Relaxed structures from a DFT study of the etch step *GaBr + *O + HBr(g) → *GaBr-Br + *O-H (HBr splitting its H-Br bond; once the site has reacted with 1 HBr) on bare amorphous InGaZnO4

They can include metastable forms, forms that only their symmetry keeps from distorting, and reference structures, such as a clean host or a free molecule. Many lattices were held, and may come from another functional. Learned potentials proposed many of the starting structures, and made any amorphous part.

A slab (1 Br, 12 Ga, 7 H, 12 In, 51 O and 12 Zn atoms), relaxed in r2SCAN+rVV10 with the first 49 atoms held:
95
Lattice="10.829 0 0 0.3179 10.7511 0 0 0 25" pbc="T T F"
H 6.159 1.301 6.038
H 9.985 6.903 6
O 6.706 1.677 6.732
H 1.831 8.44 6.737
O 10.09 6.826 6.95
O 8.868 9.608 7.05
H 6.772 5.285 7.134
O 2.513 8.651 7.381
H 3.297 10.146 7.561
Zn 3.717 7.121 7.902
Zn 6.086 3.032 8.03
O 6.423 4.947 7.963
O 2.601 5.678 8.016
In 7.698 0.346 8.124
Zn 0.766 6.134 8.088
Ga 9.493 8.29 8.071
O 3.888 10.652 8.162
O 5.386 7.717 8.442
O 4.489 2.702 9.114
O 0.259 7.92 9.051
O 1.716 3.176 9.243
Zn 1.709 9.127 9.236
Ga 4.83 9.322 9.173
O 7.258 2.042 9.269
In 2.622 1.39 9.402
H 9.552 5.044 9.396
O 10.501 5.272 9.447
O 6.345 10.305 9.376
O 8.415 7.617 9.45
In 3.377 4.463 9.578
In 6.727 6.307 9.645
O 9.246 10.389 9.787
O 0.994 0.127 9.881
O 3.435 8.629 10.243
In 5.629 1.426 10.6
O 8.09 4.944 10.619
O 4.987 5.459 10.582
Ga 10.218 0.599 10.681
O 9.913 2.411 10.734
Zn 8.079 2.971 10.749
In 10.23 7.105 10.838
In 7.68 9.351 10.783
In 0.573 3.853 10.89
O 3.678 0.929 11.12
O 2.184 5.177 11.183
Zn 4.381 7.154 11.381
O 6.287 7.765 11.385
O 6.467 2.804 11.964
Zn 2.419 8.977 11.968
O 0.567 8.482 11.917
O 6.6 0.096 11.972
O 10.427 5.549 12.209
Zn 5.713 4.576 12.299
O 1.531 2.501 12.416
Ga 8.689 5.009 12.442
O 8.753 8.316 12.398
O 10.004 0.34 12.549
Ga 2.926 1.27 12.806
O 3.188 7.306 12.9
Ga 10.23 9.31 13.073
In 2.377 5.358 13.231
O 7.162 5.713 13.19
Ga 7.077 7.57 13.203
O 9.001 3.382 13.266
O 2.81 10.273 13.291
In 6.407 1.255 13.611
O 4.292 4.604 13.621
In 10.709 2.1 13.655
O 4.352 1.707 13.901
O 5.684 8.592 14.025
Zn 3.819 8.508 14.329
O 1.218 4.615 14.775
O 6.542 2.928 14.929
Ga 4.703 3.309 14.875
O 10.653 9.553 14.879
O 1.417 1.504 15.033
Ga 8.293 3.354 15.031
O 7.92 7.823 15.042
Zn 1.883 10.42 15.058
O 7.512 10.718 15.089
Zn 9.038 0.125 15.399
O 9.444 1.95 15.401
Ga 6.673 9.148 15.494
O 8.929 4.909 15.728
O 2.481 8.731 15.67
Zn 0.817 8.013 15.83
Ga 10.782 5.005 16.139
In 1.991 3.052 16.3
Ga 8.549 6.665 16.313
O 10.449 6.81 16.439
O 3.938 3.346 16.477
O 0.521 3.859 17.385
Br 5.461 9.193 17.429
O 7.825 6.716 17.934
H 7.01 7.227 17.996

A slab (1 Br, 12 Ga, 7 H, 12 In, 51 O and 12 Zn atoms), relaxed in r2SCAN+rVV10 with the first 49 atoms held:
95
Lattice="10.829 0 0 0.3179 10.7511 0 0 0 25" pbc="T T F"
H 6.159 1.301 6.038
H 9.985 6.903 6
O 6.706 1.677 6.732
H 1.831 8.44 6.737
O 10.09 6.826 6.95
O 8.868 9.608 7.05
H 6.772 5.285 7.134
O 2.513 8.651 7.381
H 3.297 10.146 7.561
Zn 3.717 7.121 7.902
Zn 6.086 3.032 8.03
O 6.423 4.947 7.963
O 2.601 5.678 8.016
In 7.698 0.346 8.124
Zn 0.766 6.134 8.088
Ga 9.493 8.29 8.071
O 3.888 10.652 8.162
O 5.386 7.717 8.442
O 4.489 2.702 9.114
O 0.259 7.92 9.051
O 1.716 3.176 9.243
Zn 1.709 9.127 9.236
Ga 4.83 9.322 9.173
O 7.258 2.042 9.269
In 2.622 1.39 9.402
H 9.552 5.044 9.396
O 10.501 5.272 9.447
O 6.345 10.305 9.376
O 8.415 7.617 9.45
In 3.377 4.463 9.578
In 6.727 6.307 9.645
O 9.246 10.389 9.787
O 0.994 0.127 9.881
O 3.435 8.629 10.243
In 5.629 1.426 10.6
O 8.09 4.944 10.619
O 4.987 5.459 10.582
Ga 10.218 0.599 10.681
O 9.913 2.411 10.734
Zn 8.079 2.971 10.749
In 10.23 7.105 10.838
In 7.68 9.351 10.783
In 0.573 3.853 10.89
O 3.678 0.929 11.12
O 2.184 5.177 11.183
Zn 4.381 7.154 11.381
O 6.287 7.765 11.385
O 6.467 2.804 11.964
Zn 2.419 8.977 11.968
O 6.473 0.045 11.925
O 0.571 8.451 11.995
O 10.424 5.517 12.202
Zn 5.711 4.578 12.29
O 8.774 8.301 12.325
O 1.552 2.486 12.428
Ga 8.702 4.953 12.449
O 10.071 0.315 12.532
Ga 2.97 1.259 12.831
O 3.267 7.308 12.94
Ga 10.185 9.319 13.138
In 2.432 5.352 13.235
O 7.171 5.668 13.19
Ga 7.128 7.522 13.16
O 9.024 3.331 13.309
O 2.943 10.223 13.301
In 6.519 1.27 13.534
O 4.33 4.56 13.645
In 10.737 2.019 13.668
O 4.44 1.672 13.892
Zn 3.956 8.532 14.333
O 5.874 8.522 14.295
O 8.032 10.59 14.418
O 1.31 4.632 14.822
O 8.263 7.708 14.83
Ga 4.781 3.254 14.882
O 10.763 9.553 14.918
O 1.526 1.462 14.985
O 6.623 2.84 14.993
Zn 1.924 10.355 15.016
Ga 8.377 3.276 15.089
Ga 7.257 9.205 15.329
O 9.575 1.933 15.5
Zn 9.134 0.112 15.748
O 2.595 8.697 15.698
O 9.036 4.824 15.809
Zn 0.897 8 15.824
Ga 10.903 4.966 16.21
Ga 8.684 6.601 16.196
In 2.072 2.996 16.271
O 4.021 3.273 16.49
O 10.542 6.78 16.516
O 8.018 9.906 16.894
O 0.663 3.817 17.439
H 8.056 9.331 17.671
Br 7.247 6.876 17.974

A slab (1 Br, 12 Ga, 7 H, 12 In, 51 O and 12 Zn atoms), relaxed in r2SCAN+rVV10 with the first 49 atoms held:
95
Lattice="10.829 0 0 0.3179 10.7511 0 0 0 27.5" pbc="T T F"
H 6.159 1.301 6.038
H 9.985 6.903 6
O 6.706 1.677 6.732
H 1.831 8.44 6.737
O 10.09 6.826 6.95
O 8.868 9.608 7.05
H 6.772 5.285 7.134
O 2.513 8.651 7.381
H 3.297 10.146 7.561
Zn 3.717 7.121 7.902
Zn 6.086 3.032 8.03
O 6.423 4.947 7.963
O 2.601 5.678 8.016
In 7.698 0.346 8.124
Zn 0.766 6.134 8.088
Ga 9.493 8.29 8.071
O 3.888 10.652 8.162
O 5.386 7.717 8.442
O 4.489 2.702 9.114
O 0.259 7.92 9.051
O 1.716 3.176 9.243
Zn 1.709 9.127 9.236
Ga 4.83 9.322 9.173
O 7.258 2.042 9.269
In 2.622 1.39 9.402
H 9.552 5.044 9.396
O 10.501 5.272 9.447
O 6.345 10.305 9.376
O 8.415 7.617 9.45
In 3.377 4.463 9.578
In 6.727 6.307 9.645
O 9.246 10.389 9.787
O 0.994 0.127 9.881
O 3.435 8.629 10.243
In 5.629 1.426 10.6
O 8.09 4.944 10.619
O 4.987 5.459 10.582
Ga 10.218 0.599 10.681
O 9.913 2.411 10.734
Zn 8.079 2.971 10.749
In 10.23 7.105 10.838
In 7.68 9.351 10.783
In 0.573 3.853 10.89
O 3.678 0.929 11.12
O 2.184 5.177 11.183
Zn 4.381 7.154 11.381
O 6.287 7.765 11.385
O 6.467 2.804 11.964
Zn 2.419 8.977 11.968
O 0.569 8.482 11.916
O 6.6 0.095 11.971
O 10.427 5.548 12.208
Zn 5.712 4.577 12.302
O 1.531 2.499 12.412
Ga 8.688 5.01 12.442
O 8.755 8.315 12.396
O 10.004 0.34 12.548
Ga 2.925 1.269 12.808
O 3.189 7.305 12.9
Ga 10.231 9.31 13.071
In 2.377 5.36 13.231
O 7.162 5.714 13.19
Ga 7.077 7.57 13.201
O 8.997 3.382 13.266
O 2.815 10.269 13.292
In 6.41 1.258 13.607
O 4.29 4.601 13.623
In 10.707 2.106 13.65
O 4.353 1.706 13.899
O 5.684 8.592 14.022
Zn 3.819 8.512 14.328
O 1.213 4.618 14.774
O 6.541 2.93 14.928
Ga 4.701 3.306 14.878
O 10.656 9.552 14.877
O 1.418 1.505 15.024
Ga 8.292 3.355 15.034
O 7.92 7.826 15.042
Zn 1.877 10.418 15.052
O 7.519 10.719 15.076
Zn 9.043 0.128 15.395
O 9.446 1.952 15.399
Ga 6.675 9.154 15.487
O 8.926 4.912 15.729
O 2.483 8.733 15.672
Zn 0.82 8.012 15.832
Ga 10.78 5.006 16.141
In 1.985 3.051 16.296
Ga 8.549 6.668 16.315
O 10.45 6.813 16.441
O 3.932 3.341 16.478
O 0.516 3.857 17.383
Br 5.472 9.217 17.427
O 7.822 6.717 17.935
H 7.037 7.273 18.008

A slab (2 Br, 12 Ga, 8 H, 12 In, 51 O and 12 Zn atoms), relaxed in r2SCAN+rVV10 with the first 49 atoms held:
97
Lattice="10.829 0 0 0.3179 10.7511 0 0 0 27.5" pbc="T T F"
H 6.159 1.301 6.038
H 9.985 6.903 6
O 6.706 1.677 6.732
H 1.831 8.44 6.737
O 10.09 6.826 6.95
O 8.868 9.608 7.05
H 6.772 5.285 7.134
O 2.513 8.651 7.381
H 3.297 10.146 7.561
Zn 3.717 7.121 7.902
Zn 6.086 3.032 8.03
O 6.423 4.947 7.963
O 2.601 5.678 8.016
In 7.698 0.346 8.124
Zn 0.766 6.134 8.088
Ga 9.493 8.29 8.071
O 3.888 10.652 8.162
O 5.386 7.717 8.442
O 4.489 2.702 9.114
O 0.259 7.92 9.051
O 1.716 3.176 9.243
Zn 1.709 9.127 9.236
Ga 4.83 9.322 9.173
O 7.258 2.042 9.269
In 2.622 1.39 9.402
H 9.552 5.044 9.396
O 10.501 5.272 9.447
O 6.345 10.305 9.376
O 8.415 7.617 9.45
In 3.377 4.463 9.578
In 6.727 6.307 9.645
O 9.246 10.389 9.787
O 0.994 0.127 9.881
O 3.435 8.629 10.243
In 5.629 1.426 10.6
O 8.09 4.944 10.619
O 4.987 5.459 10.582
Ga 10.218 0.599 10.681
O 9.913 2.411 10.734
Zn 8.079 2.971 10.749
In 10.23 7.105 10.838
In 7.68 9.351 10.783
In 0.573 3.853 10.89
O 3.678 0.929 11.12
O 2.184 5.177 11.183
Zn 4.381 7.154 11.381
O 6.287 7.765 11.385
O 6.467 2.804 11.964
Zn 2.419 8.977 11.968
O 0.595 8.453 11.937
O 6.558 0.067 11.991
O 10.435 5.535 12.208
O 8.812 8.286 12.247
Zn 5.702 4.567 12.308
O 1.525 2.505 12.434
Ga 8.693 5.004 12.425
O 9.988 0.326 12.548
Ga 2.921 1.262 12.797
O 3.196 7.295 12.906
Ga 10.223 9.28 13.061
In 2.355 5.361 13.241
O 7.172 5.689 13.202
Ga 7.097 7.557 13.154
O 9.015 3.408 13.302
O 2.825 10.271 13.282
O 4.262 4.571 13.614
In 6.385 1.186 13.658
In 10.697 2.085 13.654
O 4.342 1.69 13.899
O 5.728 8.371 14.201
Zn 3.857 8.39 14.403
O 8.201 7.937 14.701
O 1.165 4.633 14.806
O 6.525 2.896 14.942
Ga 4.681 3.281 14.868
O 10.681 9.558 14.859
Ga 8.268 3.353 15.032
Zn 1.936 10.401 15.043
O 1.383 1.484 15.053
O 7.547 10.63 15.095
Zn 9.058 0.125 15.38
O 9.432 1.964 15.417
Ga 6.766 9.026 15.614
O 2.453 8.69 15.656
Zn 0.778 8.011 15.8
O 8.843 4.903 15.867
Ga 8.594 6.741 15.988
Ga 10.757 4.998 16.204
In 1.955 3.037 16.291
O 3.906 3.324 16.471
O 10.406 6.817 16.478
Br 4.134 6.245 17.049
O 7.44 7.75 17.066
Br 5.09 9.938 17.073
H 4.165 7.69 17.194
O 0.514 3.852 17.433
H 6.835 7.437 17.749

A slab (2 Br, 12 Ga, 8 H, 12 In, 51 O and 12 Zn atoms), relaxed in r2SCAN+rVV10 with the first 49 atoms held:
97
Lattice="10.829 0 0 0.3179 10.7511 0 0 0 27.5" pbc="T T F"
H 6.159 1.301 6.038
H 9.985 6.903 6
O 6.706 1.677 6.732
H 1.831 8.44 6.737
O 10.09 6.826 6.95
O 8.868 9.608 7.05
H 6.772 5.285 7.134
O 2.513 8.651 7.381
H 3.297 10.146 7.561
Zn 3.717 7.121 7.902
Zn 6.086 3.032 8.03
O 6.423 4.947 7.963
O 2.601 5.678 8.016
In 7.698 0.346 8.124
Zn 0.766 6.134 8.088
Ga 9.493 8.29 8.071
O 3.888 10.652 8.162
O 5.386 7.717 8.442
O 4.489 2.702 9.114
O 0.259 7.92 9.051
O 1.716 3.176 9.243
Zn 1.709 9.127 9.236
Ga 4.83 9.322 9.173
O 7.258 2.042 9.269
In 2.622 1.39 9.402
H 9.552 5.044 9.396
O 10.501 5.272 9.447
O 6.345 10.305 9.376
O 8.415 7.617 9.45
In 3.377 4.463 9.578
In 6.727 6.307 9.645
O 9.246 10.389 9.787
O 0.994 0.127 9.881
O 3.435 8.629 10.243
In 5.629 1.426 10.6
O 8.09 4.944 10.619
O 4.987 5.459 10.582
Ga 10.218 0.599 10.681
O 9.913 2.411 10.734
Zn 8.079 2.971 10.749
In 10.23 7.105 10.838
In 7.68 9.351 10.783
In 0.573 3.853 10.89
O 3.678 0.929 11.12
O 2.184 5.177 11.183
Zn 4.381 7.154 11.381
O 6.287 7.765 11.385
O 6.467 2.804 11.964
Zn 2.419 8.977 11.968
O 0.591 8.457 11.943
O 6.492 0.035 11.986
O 10.434 5.523 12.204
Zn 5.679 4.555 12.298
O 8.817 8.277 12.258
O 1.507 2.465 12.411
Ga 8.711 4.95 12.435
O 9.994 0.314 12.536
Ga 2.923 1.265 12.818
O 3.214 7.342 12.913
Ga 7.193 7.476 13.104
Ga 10.222 9.286 13.073
In 2.377 5.409 13.239
O 7.165 5.635 13.152
O 8.981 3.317 13.253
O 2.875 10.241 13.338
In 6.381 1.261 13.604
In 10.681 2.063 13.65
O 4.299 4.657 13.655
O 4.343 1.776 13.871
O 5.622 8.027 14.328
Zn 3.708 8.575 14.41
O 8.085 7.836 14.73
O 1.231 4.724 14.819
O 7.601 10.604 14.839
Ga 4.71 3.343 14.904
H 5.584 7.194 14.851
O 10.626 9.572 14.87
O 1.409 1.502 15.016
O 6.54 2.899 14.955
Ga 8.284 3.369 15.034
Zn 1.829 10.411 15.093
Zn 9.035 0.152 15.443
O 9.44 1.972 15.441
O 8.957 4.965 15.594
Ga 6.916 9.11 15.642
O 2.301 8.682 15.702
Zn 0.611 8.039 15.92
Ga 10.743 5.054 16.16
Ga 8.433 6.747 16.195
In 1.954 3.085 16.269
O 3.901 3.351 16.485
O 10.295 6.815 16.624
Br 5.002 9.984 16.721
Br 6.303 5.992 16.971
O 8.113 8.632 17.078
O 0.48 3.87 17.374
H 7.714 8.65 17.957

A slab (2 Br, 12 Ga, 8 H, 12 In, 51 O and 12 Zn atoms), relaxed in r2SCAN+rVV10 with the first 49 atoms held:
97
Lattice="10.829 0 0 0.3179 10.7511 0 0 0 27.5" pbc="T T F"
H 6.159 1.301 6.038
H 9.985 6.903 6
O 6.706 1.677 6.732
H 1.831 8.44 6.737
O 10.09 6.826 6.95
O 8.868 9.608 7.05
H 6.772 5.285 7.134
O 2.513 8.651 7.381
H 3.297 10.146 7.561
Zn 3.717 7.121 7.902
Zn 6.086 3.032 8.03
O 6.423 4.947 7.963
O 2.601 5.678 8.016
In 7.698 0.346 8.124
Zn 0.766 6.134 8.088
Ga 9.493 8.29 8.071
O 3.888 10.652 8.162
O 5.386 7.717 8.442
O 4.489 2.702 9.114
O 0.259 7.92 9.051
O 1.716 3.176 9.243
Zn 1.709 9.127 9.236
Ga 4.83 9.322 9.173
O 7.258 2.042 9.269
In 2.622 1.39 9.402
H 9.552 5.044 9.396
O 10.501 5.272 9.447
O 6.345 10.305 9.376
O 8.415 7.617 9.45
In 3.377 4.463 9.578
In 6.727 6.307 9.645
O 9.246 10.389 9.787
O 0.994 0.127 9.881
O 3.435 8.629 10.243
In 5.629 1.426 10.6
O 8.09 4.944 10.619
O 4.987 5.459 10.582
Ga 10.218 0.599 10.681
O 9.913 2.411 10.734
Zn 8.079 2.971 10.749
In 10.23 7.105 10.838
In 7.68 9.351 10.783
In 0.573 3.853 10.89
O 3.678 0.929 11.12
O 2.184 5.177 11.183
Zn 4.381 7.154 11.381
O 6.287 7.765 11.385
O 6.467 2.804 11.964
Zn 2.419 8.977 11.968
O 0.562 8.483 11.933
O 6.579 0.087 11.96
O 10.428 5.544 12.207
Zn 5.714 4.576 12.3
O 1.533 2.49 12.42
Ga 8.693 4.997 12.44
O 8.752 8.315 12.397
O 10.003 0.335 12.535
Ga 2.943 1.268 12.817
O 3.196 7.301 12.904
Ga 10.218 9.32 13.098
In 2.396 5.35 13.228
O 7.168 5.702 13.194
Ga 7.085 7.555 13.19
O 9.008 3.375 13.271
O 2.84 10.259 13.297
In 6.467 1.268 13.594
O 4.303 4.585 13.631
In 10.706 2.055 13.652
O 4.391 1.69 13.895
O 5.692 8.559 14.063
Zn 3.816 8.515 14.324
O 1.252 4.631 14.791
Ga 4.728 3.283 14.88
O 10.703 9.575 14.88
O 7.655 10.686 14.949
O 1.457 1.505 15.017
O 6.571 2.918 14.952
Ga 8.326 3.339 15.04
O 7.957 7.809 15.024
Zn 1.882 10.412 15.045
O 9.487 1.952 15.409
Ga 6.759 9.182 15.429
Zn 9.098 0.119 15.697
O 2.526 8.745 15.713
O 8.957 4.89 15.771
Zn 0.834 8.05 15.84
Ga 10.822 5.009 16.148
In 2.011 3.049 16.285
Ga 8.592 6.664 16.286
O 3.962 3.314 16.485
O 10.484 6.815 16.454
O 0.569 3.876 17.406
Br 5.771 9.537 17.501
O 7.668 6.88 17.802
H 7.718 9.861 17.958
Br 9.211 10.164 18.107
H 7.936 6.266 18.492

A slab (2 Br, 12 Ga, 8 H, 12 In, 51 O and 12 Zn atoms), relaxed in r2SCAN+rVV10 with the first 49 atoms held:
97
Lattice="10.829 0 0 0.3179 10.7511 0 0 0 27.5" pbc="T T F"
H 6.159 1.301 6.038
H 9.985 6.903 6
O 6.706 1.677 6.732
H 1.831 8.44 6.737
O 10.09 6.826 6.95
O 8.868 9.608 7.05
H 6.772 5.285 7.134
O 2.513 8.651 7.381
H 3.297 10.146 7.561
Zn 3.717 7.121 7.902
Zn 6.086 3.032 8.03
O 6.423 4.947 7.963
O 2.601 5.678 8.016
In 7.698 0.346 8.124
Zn 0.766 6.134 8.088
Ga 9.493 8.29 8.071
O 3.888 10.652 8.162
O 5.386 7.717 8.442
O 4.489 2.702 9.114
O 0.259 7.92 9.051
O 1.716 3.176 9.243
Zn 1.709 9.127 9.236
Ga 4.83 9.322 9.173
O 7.258 2.042 9.269
In 2.622 1.39 9.402
H 9.552 5.044 9.396
O 10.501 5.272 9.447
O 6.345 10.305 9.376
O 8.415 7.617 9.45
In 3.377 4.463 9.578
In 6.727 6.307 9.645
O 9.246 10.389 9.787
O 0.994 0.127 9.881
O 3.435 8.629 10.243
In 5.629 1.426 10.6
O 8.09 4.944 10.619
O 4.987 5.459 10.582
Ga 10.218 0.599 10.681
O 9.913 2.411 10.734
Zn 8.079 2.971 10.749
In 10.23 7.105 10.838
In 7.68 9.351 10.783
In 0.573 3.853 10.89
O 3.678 0.929 11.12
O 2.184 5.177 11.183
Zn 4.381 7.154 11.381
O 6.287 7.765 11.385
O 6.467 2.804 11.964
Zn 2.419 8.977 11.968
O 0.562 8.484 11.933
O 6.583 0.089 11.963
O 10.428 5.544 12.207
Zn 5.712 4.576 12.296
O 1.534 2.494 12.422
Ga 8.694 4.997 12.441
O 8.752 8.316 12.398
O 10.004 0.335 12.536
Ga 2.944 1.27 12.818
O 3.194 7.302 12.902
Ga 10.22 9.32 13.097
In 2.39 5.35 13.229
O 7.165 5.698 13.189
Ga 7.085 7.551 13.189
O 9.007 3.372 13.268
O 2.841 10.261 13.296
In 6.47 1.27 13.596
O 4.301 4.588 13.626
In 10.707 2.058 13.654
O 4.391 1.692 13.897
O 5.692 8.558 14.057
Zn 3.815 8.519 14.318
O 1.25 4.64 14.798
Ga 4.729 3.289 14.875
O 10.697 9.576 14.88
O 1.461 1.507 15.015
O 6.572 2.924 14.95
Ga 8.328 3.346 15.04
O 7.95 7.795 15.026
Zn 1.883 10.415 15.046
O 7.638 10.693 14.975
O 9.483 1.952 15.408
Ga 6.758 9.174 15.428
Zn 9.093 0.12 15.696
O 2.524 8.746 15.709
O 8.956 4.905 15.751
Zn 0.831 8.053 15.842
Ga 10.815 5.01 16.16
In 2.014 3.055 16.282
Ga 8.602 6.671 16.311
O 3.965 3.341 16.481
O 10.485 6.82 16.462
O 0.565 3.865 17.402
Br 5.752 9.426 17.505
O 7.879 6.85 17.936
H 6.937 6.661 17.974
H 7.798 9.777 17.988
Br 9.248 10.144 18.113

A slab (2 Br, 12 Ga, 8 H, 12 In, 51 O and 12 Zn atoms), relaxed in r2SCAN+rVV10 with the first 49 atoms held:
97
Lattice="10.829 0 0 0.3179 10.7511 0 0 0 27.5" pbc="T T F"
H 6.159 1.301 6.038
H 9.985 6.903 6
O 6.706 1.677 6.732
H 1.831 8.44 6.737
O 10.09 6.826 6.95
O 8.868 9.608 7.05
H 6.772 5.285 7.134
O 2.513 8.651 7.381
H 3.297 10.146 7.561
Zn 3.717 7.121 7.902
Zn 6.086 3.032 8.03
O 6.423 4.947 7.963
O 2.601 5.678 8.016
In 7.698 0.346 8.124
Zn 0.766 6.134 8.088
Ga 9.493 8.29 8.071
O 3.888 10.652 8.162
O 5.386 7.717 8.442
O 4.489 2.702 9.114
O 0.259 7.92 9.051
O 1.716 3.176 9.243
Zn 1.709 9.127 9.236
Ga 4.83 9.322 9.173
O 7.258 2.042 9.269
In 2.622 1.39 9.402
H 9.552 5.044 9.396
O 10.501 5.272 9.447
O 6.345 10.305 9.376
O 8.415 7.617 9.45
In 3.377 4.463 9.578
In 6.727 6.307 9.645
O 9.246 10.389 9.787
O 0.994 0.127 9.881
O 3.435 8.629 10.243
In 5.629 1.426 10.6
O 8.09 4.944 10.619
O 4.987 5.459 10.582
Ga 10.218 0.599 10.681
O 9.913 2.411 10.734
Zn 8.079 2.971 10.749
In 10.23 7.105 10.838
In 7.68 9.351 10.783
In 0.573 3.853 10.89
O 3.678 0.929 11.12
O 2.184 5.177 11.183
Zn 4.381 7.154 11.381
O 6.287 7.765 11.385
O 6.467 2.804 11.964
Zn 2.419 8.977 11.968
O 0.592 8.452 11.929
O 6.546 0.06 11.994
O 10.438 5.536 12.21
Zn 5.702 4.566 12.306
O 8.808 8.286 12.251
Ga 8.697 5 12.426
O 9.975 0.329 12.544
O 1.521 2.557 12.467
Ga 2.902 1.287 12.78
O 3.18 7.28 12.901
Ga 10.227 9.282 13.053
In 2.333 5.333 13.236
O 7.174 5.686 13.202
Ga 7.095 7.553 13.155
O 2.712 10.331 13.236
O 9.025 3.408 13.306
O 4.26 4.582 13.613
In 6.357 1.172 13.664
In 10.694 2.061 13.674
O 4.319 1.694 13.9
O 5.706 8.333 14.214
Zn 3.849 8.226 14.472
O 8.183 7.936 14.708
O 1.166 4.651 14.831
O 6.514 2.889 14.936
Ga 4.674 3.287 14.863
O 10.66 9.557 14.855
Ga 8.26 3.341 15.025
Zn 1.956 10.397 15.035
O 1.363 1.48 15.094
O 7.502 10.616 15.112
Zn 9.019 0.102 15.373
O 9.403 1.939 15.413
O 2.429 8.671 15.641
Ga 6.733 9.004 15.626
Zn 0.74 8.015 15.789
O 8.832 4.89 15.869
Ga 8.574 6.726 15.984
Ga 10.744 5 16.218
In 1.951 3.047 16.302
O 3.903 3.345 16.468
O 10.381 6.817 16.485
Br 4.137 6.256 17.028
O 7.409 7.723 17.065
Br 5.061 9.909 17.099
H 4.201 7.699 17.231
O 0.507 3.857 17.446
H 6.817 7.407 17.758

A slab (2 Br, 12 Ga, 8 H, 12 In, 51 O and 12 Zn atoms), relaxed in r2SCAN+rVV10 with the first 49 atoms held:
97
Lattice="10.829 0 0 0.3179 10.7511 0 0 0 27.5" pbc="T T F"
H 6.159 1.301 6.038
H 9.985 6.903 6
O 6.706 1.677 6.732
H 1.831 8.44 6.737
O 10.09 6.826 6.95
O 8.868 9.608 7.05
H 6.772 5.285 7.134
O 2.513 8.651 7.381
H 3.297 10.146 7.561
Zn 3.717 7.121 7.902
Zn 6.086 3.032 8.03
O 6.423 4.947 7.963
O 2.601 5.678 8.016
In 7.698 0.346 8.124
Zn 0.766 6.134 8.088
Ga 9.493 8.29 8.071
O 3.888 10.652 8.162
O 5.386 7.717 8.442
O 4.489 2.702 9.114
O 0.259 7.92 9.051
O 1.716 3.176 9.243
Zn 1.709 9.127 9.236
Ga 4.83 9.322 9.173
O 7.258 2.042 9.269
In 2.622 1.39 9.402
H 9.552 5.044 9.396
O 10.501 5.272 9.447
O 6.345 10.305 9.376
O 8.415 7.617 9.45
In 3.377 4.463 9.578
In 6.727 6.307 9.645
O 9.246 10.389 9.787
O 0.994 0.127 9.881
O 3.435 8.629 10.243
In 5.629 1.426 10.6
O 8.09 4.944 10.619
O 4.987 5.459 10.582
Ga 10.218 0.599 10.681
O 9.913 2.411 10.734
Zn 8.079 2.971 10.749
In 10.23 7.105 10.838
In 7.68 9.351 10.783
In 0.573 3.853 10.89
O 3.678 0.929 11.12
O 2.184 5.177 11.183
Zn 4.381 7.154 11.381
O 6.287 7.765 11.385
O 6.467 2.804 11.964
Zn 2.419 8.977 11.968
O 0.593 8.451 11.93
O 6.546 0.061 11.995
O 10.438 5.537 12.21
Zn 5.702 4.565 12.306
O 8.808 8.285 12.251
Ga 8.696 5.003 12.426
O 9.977 0.326 12.544
O 1.518 2.541 12.456
Ga 2.904 1.279 12.785
O 3.183 7.285 12.901
Ga 10.226 9.28 13.054
In 2.337 5.344 13.237
O 7.173 5.687 13.202
Ga 7.093 7.554 13.155
O 2.744 10.313 13.25
O 9.024 3.41 13.304
O 4.261 4.587 13.614
In 6.355 1.172 13.665
In 10.691 2.064 13.667
O 4.32 1.699 13.899
O 5.707 8.341 14.212
Zn 3.847 8.264 14.459
O 8.183 7.936 14.708
O 1.168 4.652 14.828
O 6.514 2.89 14.937
Ga 4.675 3.292 14.863
O 10.664 9.556 14.855
Ga 8.26 3.342 15.024
Zn 1.94 10.395 15.033
O 1.367 1.48 15.079
O 7.504 10.618 15.111
Zn 9.021 0.102 15.37
O 9.404 1.939 15.408
O 2.429 8.674 15.645
Ga 6.734 9.008 15.626
Zn 0.746 8.009 15.793
O 8.831 4.89 15.87
Ga 8.575 6.727 15.984
Ga 10.743 4.996 16.215
In 1.952 3.044 16.294
O 3.903 3.339 16.468
O 10.383 6.813 16.486
Br 4.135 6.255 17.037
O 7.416 7.733 17.063
Br 5.06 9.917 17.092
H 4.201 7.697 17.227
O 0.5 3.843 17.436
H 6.848 7.443 17.785
